Relaxed point defects in Bi2S9Ca6 (P-31m)

Each is one defect in a periodic cell, named by the atoms that it adds and removes. Nearby atoms may have rearranged, and its site needn't be the most stable one. Unless it was free, the lattice is the bulk crystal's, which may come from another functional.

One S vacancy (Bi8Ca24S35), relaxed in r2SCAN+rVV10:
67
Lattice="-6.9686 0 -9.8272 3.4843 -6.035 -9.8272 -10.4529 -18.105 -19.6544" pbc="T T T"
Ca -12.876 -22.031 -35.94
Ca -11.587 -20.122 -32.749
S -9.256 -20.215 -31.163
S -12.844 -18.099 -31.139
Bi -13.958 -19.826 -29.351
S -8.136 -22.058 -27.799
S -11.681 -20.159 -27.83
S -8.031 -18.106 -27.809
S -11.676 -16.047 -27.827
S -8.163 -14.167 -27.814
Ca -9.302 -20.096 -26.229
Ca -12.672 -18.106 -26.184
Ca -9.284 -16.105 -26.212
S -10.447 -18.104 -24.581
S -13.948 -16.129 -24.64
S -6.962 -16.095 -24.553
S -10.45 -14.094 -24.571
S -6.966 -12.066 -24.577
S -6.984 -20.082 -24.526
Ca -8.167 -18.084 -22.92
Ca -11.594 -16.117 -22.932
Ca -4.624 -16.074 -22.935
Ca -8.098 -14.064 -22.892
Ca -11.648 -12.094 -22.915
Ca -8.109 -10.107 -22.916
S -5.716 -14.096 -21.352
S -9.261 -16.046 -21.307
S -9.387 -12.081 -21.321
S -5.759 -9.96 -21.336
Bi -3.565 -14.051 -19.717
Bi -6.982 -8.063 -19.674
Bi -10.419 -14.128 -19.646
Bi -10.484 -10.059 -19.64
Bi -3.439 -10.015 -19.65
Bi -6.98 -16.353 -19.534
S -8.189 -14.215 -17.968
S -4.553 -12.061 -17.99
S -8.171 -9.983 -17.992
S -4.663 -8.115 -17.979
Ca -5.817 -14.057 -16.402
Ca -9.257 -12.063 -16.381
Ca -2.288 -12.089 -16.394
Ca -5.829 -10.087 -16.386
Ca -9.306 -8.023 -16.386
Ca -5.787 -6.019 -16.398
Ca -2.422 -8.142 -16.278
S -6.947 -8.038 -14.76
S -0.016 -8.025 -14.807
S -3.47 -6.031 -14.774
S -6.956 -4.002 -14.753
S -6.974 -12.078 -14.736
S -3.503 -10.092 -14.711
Ca -4.638 -8.019 -13.09
Ca -8.14 -6.02 -13.119
Ca -1.176 -6.048 -13.122
Ca -4.622 -4.027 -13.052
S -5.766 -9.977 -11.498
S -2.263 -8.136 -11.504
S -5.881 -6.022 -11.496
S 1.073 -6.041 -11.505
S -2.224 -4.011 -11.54
S -5.778 -2.046 -11.479
Bi -0.084 -4.046 -9.914
S -1.081 -6.038 -8.172
S -4.712 -3.879 -8.141
Ca -2.34 -4.047 -6.581
Ca -1.142 -1.988 -3.282
